Relaxed surfaces of CsRbMnZn2Te4 (Ima2)

Miller indices refer to the conventional cell with roughly a = 15.2 Å, b = 12.5 Å, c = 6.4 Å. A slab's termination, or an adsorbate's site, needn't be the most stable one. Unless it was free, the lattice is the bulk crystal's, which may come from another functional.

A (100) slab (4 Cs, 4 Mn, 4 Rb, 16 Te and 8 Zn atoms), relaxed in r2SCAN+rVV10:
36
Lattice="6.3896 0 0 0 12.5683 0 0 0 31.4508" pbc="T T F"
Cs 1.444 7.747 8.546
Rb 1.774 1.467 8.891
Te 4.94 1.674 10.393
Te 1.738 4.616 10.417
Te 4.666 7.966 10.372
Te 1.468 10.888 10.407
Zn 0.012 3.341 11.946
Zn 3.201 9.622 11.932
Zn 3.273 3.023 11.97
Mn 3.232 6.293 11.958
Zn 6.343 9.27 11.957
Mn 6.343 12.529 11.971
Te 1.539 1.635 13.444
Te 4.746 4.673 13.526
Te 1.687 7.957 13.484
Te 4.87 10.886 13.559
Cs 4.737 1.542 15.727
Cs 1.542 4.742 15.723
Rb 4.873 7.849 15.747
Rb 1.679 11.004 15.703
Te 1.552 1.611 17.924
Te 1.675 7.966 17.892
Te 4.734 4.649 18.007
Te 4.882 10.895 17.966
Zn 3.207 2.943 19.505
Zn 0.078 3.261 19.481
Mn 3.148 6.324 19.48
Zn 0.006 9.23 19.519
Zn 3.148 9.583 19.493
Mn 0.038 12.559 19.493
Te 4.933 1.668 21.034
Te 4.662 7.964 21.044
Te 1.745 4.61 21.058
Te 1.471 10.886 21.079
Rb 4.969 4.817 22.56
Cs 4.639 11.105 22.905

A (100) slab (4 Cs, 4 Mn, 4 Rb, 16 Te and 8 Zn atoms, net moment 0.3 μB), relaxed in r2SCAN+rVV10 with the first 14 atoms held:
36
Lattice="6.3896 0 0 0 12.5683 0 0 0 29.2513" pbc="T T F"
Rb 1.693 1.565 13.526
Rb 4.888 4.719 13.526
Cs 1.52 7.821 13.526
Cs 4.715 11.032 13.526
Te 4.898 1.674 15.725
Te 1.703 4.611 15.725
Te 4.718 7.922 15.754
Te 1.524 10.931 15.754
Mn 6.38 0 17.294
Zn 3.209 2.981 17.294
Zn 0.014 3.303 17.294
Mn 3.185 6.284 17.294
Zn 0.014 9.266 17.293
Zn 3.209 9.587 17.293
Te 1.351 1.581 8.424
Te 4.482 4.476 8.368
Te 1.879 8.099 8.396
Te 5.016 11.019 8.456
Zn 6.322 3.349 9.805
Zn 0.037 9.237 9.816
Zn 3.109 2.862 9.919
Mn 3.172 6.266 9.916
Zn 3.254 9.717 9.932
Mn 6.375 0.039 10.072
Te 1.613 4.608 11.512
Te 4.762 7.909 11.48
Te 4.84 1.649 11.593
Te 1.545 11.005 11.568
Te 1.529 1.624 18.909
Te 4.727 4.657 18.911
Te 1.675 7.911 18.907
Te 4.873 10.945 18.902
Rb 4.87 7.852 20.602
Rb 1.676 11.008 20.609
Cs 4.733 1.509 20.901
Cs 1.536 4.767 20.89

A (100) slab (4 Cs, 4 Mn, 4 Rb, 16 Te and 8 Zn atoms), relaxed in r2SCAN+rVV10 with the first 14 atoms held:
36
Lattice="6.3896 0 0 0 12.5683 0 0 0 29.2513" pbc="T T F"
Rb 1.693 1.565 13.526
Rb 4.888 4.719 13.526
Cs 1.52 7.821 13.526
Cs 4.715 11.032 13.526
Te 4.898 1.674 15.725
Te 1.703 4.611 15.725
Te 4.718 7.922 15.754
Te 1.524 10.931 15.754
Mn 6.38 0 17.294
Zn 3.209 2.981 17.294
Zn 0.014 3.303 17.294
Mn 3.185 6.284 17.294
Zn 0.014 9.266 17.293
Zn 3.209 9.587 17.293
Te 1.348 1.676 8.409
Te 4.541 4.596 8.408
Te 1.831 7.962 8.441
Te 5.023 10.906 8.441
Zn 3.142 2.897 9.859
Zn 6.338 3.382 9.853
Zn 0.03 9.191 9.866
Zn 3.227 9.669 9.874
Mn 6.375 0.03 10.01
Mn 3.179 6.254 10.003
Te 4.743 7.885 11.526
Te 1.548 10.974 11.53
Te 4.838 1.665 11.558
Te 1.643 4.615 11.555
Te 1.526 1.63 18.906
Te 4.72 4.654 18.906
Te 1.682 7.914 18.91
Te 4.877 10.938 18.91
Rb 4.875 7.832 20.603
Rb 1.68 11.02 20.603
Cs 4.731 1.522 20.923
Cs 1.537 4.762 20.923

A (010) slab (4 Cs, 4 Mn, 4 Rb, 16 Te and 8 Zn atoms), relaxed in r2SCAN+rVV10:
36
Lattice="6.3896 0 0 0 15.0708 0 0 0 28.6271" pbc="T T F"
Cs 1.608 3.772 9.219
Rb 4.824 11.308 9.445
Te 4.818 1.657 9.747
Te 4.818 5.886 9.74
Te 1.59 9.151 9.661
Te 1.591 13.464 9.663
Zn 0.017 0.007 10.857
Zn 0.017 7.534 10.853
Mn 3.182 0.018 11.043
Mn 3.183 7.525 11.037
Rb 4.792 3.77 12.707
Cs 1.609 11.305 12.733
Te 1.582 1.565 12.808
Te 1.583 5.973 12.797
Te 4.827 9.036 12.783
Te 4.826 13.573 12.785
Zn 0.009 0.034 14.335
Zn 3.204 0.034 14.299
Zn 0.009 7.501 14.329
Zn 3.203 7.501 14.292
Te 4.777 1.563 15.83
Te 4.777 5.97 15.819
Te 1.632 9.033 15.842
Te 1.632 13.57 15.844
Rb 1.597 3.765 15.92
Cs 4.803 11.301 15.895
Mn 6.378 0.011 17.59
Mn 6.377 7.517 17.584
Zn 3.212 0.001 17.774
Zn 3.211 7.529 17.77
Te 1.623 1.649 18.887
Te 1.624 5.878 18.88
Te 4.786 9.142 18.964
Te 4.785 13.455 18.966
Rb 1.629 11.298 19.182
Cs 4.803 3.764 19.408

A (321) slab (8 Cs, 8 Mn, 8 Rb, 32 Te and 16 Zn atoms), relaxed in r2SCAN+rVV10 with the first 36 atoms held:
72
Lattice="10.3189 0 0 -3.6974 17.5385 0 0 0 28.254" pbc="T T F"
Zn -0.029 7.027 11.534
Mn -0.863 11.298 11.607
Zn -1.682 15.607 11.705
Te 2.577 7.483 12.185
Te 0.783 16.42 12.241
Te 3.681 3.146 12.35
Te 1.734 11.789 12.256
Cs 5.254 10.3 12.426
Cs 4.288 14.725 12.389
Rb 7.139 1.685 12.501
Rb 6.207 6.077 12.495
Te 0.345 0.009 12.633
Te -2.509 13.242 12.562
Te -0.648 4.632 12.656
Te -1.447 8.896 12.766
Zn 2.809 0.794 13.206
Mn 1.975 5.065 13.279
Zn 1.156 9.374 13.377
Zn 1.95 12.1 14.877
Zn 3.994 3.141 15.049
Mn 1.116 16.371 14.951
Te 4.555 12.556 15.529
Te 6.459 3.954 15.585
Te 3.712 16.862 15.6
Cs -0.356 2.259 15.733
Te 5.659 8.218 15.694
Rb -1.202 6.758 15.845
Rb -2.134 11.15 15.838
Cs -3.087 15.373 15.769
Te 3.166 0.776 15.906
Te 2.323 5.082 15.977
Te 1.33 9.704 16
Te 0.531 13.968 16.109
Zn 4.787 5.867 16.55
Mn 3.954 10.138 16.623
Zn 3.135 14.447 16.72
Te 0.632 2.392 8.724
Mn 7.604 6.398 8.734
Zn 8.416 1.886 8.776
Te -0.115 6.701 8.892
Zn 6.605 10.508 8.873
Te -1.244 11.323 8.899
Te 5.681 8.122 9.037
Cs 2.265 9.753 9.019
Te -1.932 15.64 9.026
Cs 3.265 5.207 9.106
Te 5.012 12.503 9.119
Rb 4.144 0.952 9.327
Te 6.875 3.885 9.327
Rb 1.394 14.106 9.315
Te 3.961 17.084 9.29
Zn 7.416 13.299 9.813
Mn 6.609 17.479 9.909
Zn -0.616 4.303 10.03
Zn 3.734 17.161 18.231
Mn 6.785 3.985 18.315
Zn 6.015 8.22 18.432
Te 10.236 0.036 19.024
Te -0.935 4.435 19.008
Te -1.893 9.091 19.015
Rb -0.108 16.252 18.984
Cs 2.608 2.969 19.101
Cs 1.627 7.4 19.129
Rb 0.858 11.777 19.062
Te 5.082 5.873 19.224
Te 4.345 10.213 19.335
Zn 6.804 11.054 19.331
Te -2.51 13.409 19.289
Te 3.188 14.767 19.363
Te 6.164 1.528 19.515
Zn 8.698 2.061 19.502
Mn 5.802 15.053 19.585

A (211) slab (6 Cs, 6 Mn, 6 Rb, 24 Te and 12 Zn atoms), relaxed in r2SCAN+rVV10 with the first 20 atoms held:
54
Lattice="10.3189 0 0 4.6432 12.9064 0 0 0 30.6826" pbc="T T F"
Te 9.123 11.23 12.734
Te 4.988 12.218 13.405
Rb 7.139 0.964 13.712
Te 3.681 2.414 13.944
Zn 10.29 6.374 14.161
Zn 7.452 12.827 14.161
Te 9.671 3.77 14.625
Rb 6.207 5.207 14.843
Te 2.577 6.646 14.908
Mn 1.975 4.027 15.338
Mn 9.456 10.481 15.338
Te 8.872 7.86 15.835
Cs 5.254 9.305 15.871
Te 12.052 10.786 16.093
Zn 3.994 1.711 16.549
Zn 11.475 8.164 16.549
Te 7.81 12.11 16.765
Cs 9.963 0.681 16.982
Te 6.459 2.357 17.278
Te 2.323 3.345 17.949
Te 7.115 7.111 8.144
Rb 9.667 9.646 9.153
Te 6.391 11.38 9.378
Zn 6.137 8.826 9.662
Te 12.291 12.56 10.032
Zn 8.342 2.088 10.15
Te 10.886 2.624 10.246
Rb 4.179 1.11 10.451
Mn 7.542 6.432 10.689
Mn 14.914 12.879 10.774
Cs 3.265 5.303 11.207
Te 6.873 3.842 11.332
Te 10.122 6.764 11.556
Zn 9.595 4.151 11.984
Zn 6.64 10.625 11.983
Te 5.822 8.072 12.189
Cs 12.618 9.611 12.511
Rb 9.165 4.896 18.13
Te 5.722 6.467 18.573
Zn 4.8 3.94 18.729
Zn 12.178 10.37 18.729
Te 11.626 7.762 19.155
Rb 8.261 9.26 19.276
Te 4.556 10.666 19.453
Mn 6.797 1.662 19.908
Mn 3.908 8.065 20.045
Cs 2.571 0.449 20.426
Te 10.859 11.903 20.437
Zn 13.395 12.463 20.569
Te 9.383 2.015 20.703
Zn 5.334 5.718 21.094
Te 5.044 3.175 21.335
Cs 11.92 4.907 21.795
Te 4.366 7.451 22.6
